Relaxed crystal structures

Mg3Al3C3N (P3m1), relaxed in r2SCAN:
{"group": "P3m1", "cell": {"a": 3.377, "c": 11.583}, "sites": [["Mg", "1a", 0, 0, 0], ["C", "1b", "1/3", "2/3", 0.1329], ["Al", "1c", "2/3", "1/3", 0.1739], ["Al", "1b", "1/3", "2/3", 0.323], ["C", "1c", "2/3", "1/3", 0.3621], ["Mg", "1a", 0, 0, 0.4984], ["C", "1b", "1/3", "2/3", 0.6336], ["Al", "1c", "2/3", "1/3", 0.6735], ["Mg", "1b", "1/3", "2/3", 0.8311], ["N", "1c", "2/3", "1/3", 0.8784]]}

Be3Al3C3N (R-3m), relaxed in r2SCAN:
{"group": "R-3m", "cell": {"a": 3.19, "c": 62.674}, "sites": [["Al", "6c", 0, 0, 0.3187], ["Al", "6c", 0, 0, 0.3848], ["Al", "6c", 0, 0, 0.2415], ["Be", "6c", 0, 0, 0.1177], ["Be", "6c", 0, 0, 0.4703], ["Be", "6c", 0, 0, 0.1763], ["C", "6c", 0, 0, 0.3541], ["C", "6c", 0, 0, 0.4408], ["C", "6c", 0, 0, 0.147], ["N", "6c", 0, 0, 0.2705]]}

Be3B3C3N (P63/mmc), relaxed in r2SCAN:
{"group": "P6_3/mmc", "cell": {"a": 5.528, "c": 6.004}, "sites": [["Be", "2b", 0, 0, 0.25], ["Be", "4f", "1/3", "2/3", 0.5533], ["B", "6h", 0.5028, 0.4972, 0.25], ["C", "6h", 0.354, 0.177, 0.25], ["N", "2c", "1/3", "2/3", 0.25]]}

Be3Al3C3N (R3m), relaxed in r2SCAN:
{"group": "R3m", "cell": {"a": 3.196, "c": 31.14}, "sites": [["Al", "3a", 0, 0, 0.3214], ["Al", "3a", 0, 0, 0.7274], ["Al", "3a", 0, 0, 0.4743], ["Be", "3a", 0, 0, 0.1929], ["Be", "3a", 0, 0, 0.8989], ["Be", "3a", 0, 0, 0.606], ["C", "3a", 0, 0, 0.6648], ["C", "3a", 0, 0, 0.8371], ["C", "3a", 0, 0, 0.2504], ["N", "3a", 0, 0, 0.415]]}

Ra3Co(CN)3 (P63/m), relaxed in r2SCAN:
{"group": "P6_3/m", "cell": {"a": 9.259, "c": 5.966}, "sites": [["Ra", "6h", 0.3796, 0.0726, 0.25], ["Co", "2c", "1/3", "2/3", 0.25], ["C", "6h", 0.1596, 0.6943, 0.25], ["N", "6h", 0.0378, 0.7155, 0.25]]}
